Relaxed structures from a DFT study of these cases:
- Br in place of one Mo atom in the top plane of the Mo(110) surface
- Br in place of one Mo atom 2.1 Å below the Mo(110) surface
- Br in place of one Mo atom 4.4 Å below the Mo(110) surface

They can include metastable forms, forms that only their symmetry keeps from distorting, and reference structures, such as a clean host or a free molecule. Many lattices were held, and may come from another functional. Learned potentials proposed many of the starting structures, and made any amorphous part.

A slab (1 Br and 47 Mo atoms), relaxed in rev-vdW-DF2 with the first 16 atoms held:
48
Lattice="7.7127 0 0 -2.5709 7.2716 0 0 0 24.6" pbc="T T F"
Mo 0 0 5.5
Mo 2.571 0.909 5.5
Mo 5.142 1.818 5.5
Mo 0 2.727 5.5
Mo 2.571 3.636 5.5
Mo 5.142 4.545 5.5
Mo 0 5.454 5.5
Mo 2.571 6.363 5.5
Mo 3.856 0 7.727
Mo 6.427 0.909 7.727
Mo 1.286 1.818 7.727
Mo 3.856 2.727 7.727
Mo -1.286 3.636 7.727
Mo 1.286 4.545 7.727
Mo 3.856 5.454 7.727
Mo -1.286 6.363 7.727
Mo -0.002 2.728 9.946
Mo 2.567 0.912 9.95
Mo 5.142 1.818 9.968
Mo 2.572 3.639 9.955
Mo 5.138 4.547 9.955
Mo 0.001 5.453 9.968
Mo 2.569 6.364 9.96
Mo 5.14 7.269 9.955
Mo 6.429 0.913 12.183
Mo 1.292 1.813 12.175
Mo 3.856 2.731 12.176
Mo 6.419 3.642 12.195
Mo 1.282 4.542 12.183
Mo 3.864 5.448 12.195
Mo -1.289 6.361 12.176
Mo 1.297 7.263 12.194
Mo 2.542 0.93 14.365
Mo 5.136 1.809 14.445
Mo -0.006 2.731 14.414
Mo 2.591 3.666 14.427
Mo 5.145 4.542 14.448
Mo 0.007 5.462 14.445
Mo 2.556 6.373 14.412
Mo 5.12 7.243 14.427
Mo 6.491 0.901 16.543
Mo 1.312 1.799 16.523
Mo 3.843 2.681 16.51
Mo -1.202 3.577 16.515
Mo 1.315 4.488 16.543
Mo -1.247 6.39 16.51
Mo 3.8 0.04 16.554
Br 2.91 6.123 18.169

A slab (1 Br and 47 Mo atoms), relaxed in rev-vdW-DF2 with the first 16 atoms held:
48
Lattice="7.7127 0 0 -2.5709 7.2716 0 0 0 24.6" pbc="T T F"
Mo 0 0 5.5
Mo 2.571 0.909 5.5
Mo 5.142 1.818 5.5
Mo 0 2.727 5.5
Mo 2.571 3.636 5.5
Mo 5.142 4.545 5.5
Mo 0 5.454 5.5
Mo 2.571 6.363 5.5
Mo 3.856 0 7.727
Mo 6.427 0.909 7.727
Mo 1.286 1.818 7.727
Mo 3.856 2.727 7.727
Mo -1.286 3.636 7.727
Mo 1.286 4.545 7.727
Mo 3.856 5.454 7.727
Mo -1.286 6.363 7.727
Mo 7.708 0 9.95
Mo 2.571 0.909 9.957
Mo 5.147 1.818 9.951
Mo 0.009 2.721 9.971
Mo 2.57 3.64 9.951
Mo 5.142 4.545 9.963
Mo 0.001 5.449 9.95
Mo 2.562 6.369 9.971
Mo 6.428 0.909 12.194
Mo 1.271 1.828 12.164
Mo 3.871 2.747 12.152
Mo 6.42 3.641 12.169
Mo 1.285 4.545 12.194
Mo 3.864 5.449 12.169
Mo -1.3 6.342 12.152
Mo 1.3 7.262 12.164
Mo 5.147 1.836 14.436
Mo -0.059 2.768 14.422
Mo 2.587 3.645 14.436
Mo 5.141 4.545 14.431
Mo -0.015 5.444 14.436
Mo 2.628 6.322 14.422
Mo 5.139 7.254 14.436
Br 2.568 0.91 14.568
Mo 1.213 1.87 16.53
Mo 1.357 7.222 16.528
Mo 6.427 0.909 16.554
Mo 3.923 2.821 16.592
Mo 1.285 4.545 16.553
Mo 3.875 5.441 16.649
Mo -1.352 6.269 16.592
Mo 6.408 3.649 16.65

A slab (1 Br and 47 Mo atoms), relaxed in rev-vdW-DF2 with the first 16 atoms held:
48
Lattice="7.7127 0 0 -2.5709 7.2716 0 0 0 24.6" pbc="T T F"
Mo 0 0 5.5
Mo 2.571 0.909 5.5
Mo 5.142 1.818 5.5
Mo 0 2.727 5.5
Mo 2.571 3.636 5.5
Mo 5.142 4.545 5.5
Mo 0 5.454 5.5
Mo 2.571 6.363 5.5
Mo 3.856 0 7.727
Mo 6.427 0.909 7.727
Mo 1.286 1.818 7.727
Mo 3.856 2.727 7.727
Mo -1.286 3.636 7.727
Mo 1.286 4.545 7.727
Mo 3.856 5.454 7.727
Mo -1.286 6.363 7.727
Mo 2.558 0.918 9.945
Mo 5.173 1.862 9.933
Mo -0.031 5.41 9.933
Mo 2.584 6.354 9.946
Mo 0 0 9.982
Mo 0.006 2.723 9.953
Mo 2.571 3.636 9.982
Mo 5.137 4.549 9.952
Br 3.857 0.001 12.014
Mo 6.426 0.923 12.199
Mo 1.227 1.86 12.213
Mo 3.87 2.73 12.199
Mo -1.285 3.636 12.202
Mo 1.272 4.542 12.199
Mo 3.915 5.412 12.212
Mo -1.284 6.349 12.199
Mo 0 0 14.434
Mo 2.571 3.636 14.434
Mo 2.552 0.923 14.464
Mo 5.155 1.836 14.486
Mo -0.005 2.731 14.458
Mo 5.148 4.541 14.458
Mo -0.012 5.436 14.485
Mo 2.591 6.349 14.464
Mo 3.856 0 16.571
Mo 6.426 0.896 16.596
Mo 1.314 1.798 16.553
Mo 3.845 2.721 16.596
Mo -1.284 3.637 16.55
Mo 1.298 4.55 16.596
Mo 3.829 5.473 16.553
Mo -1.284 6.376 16.596
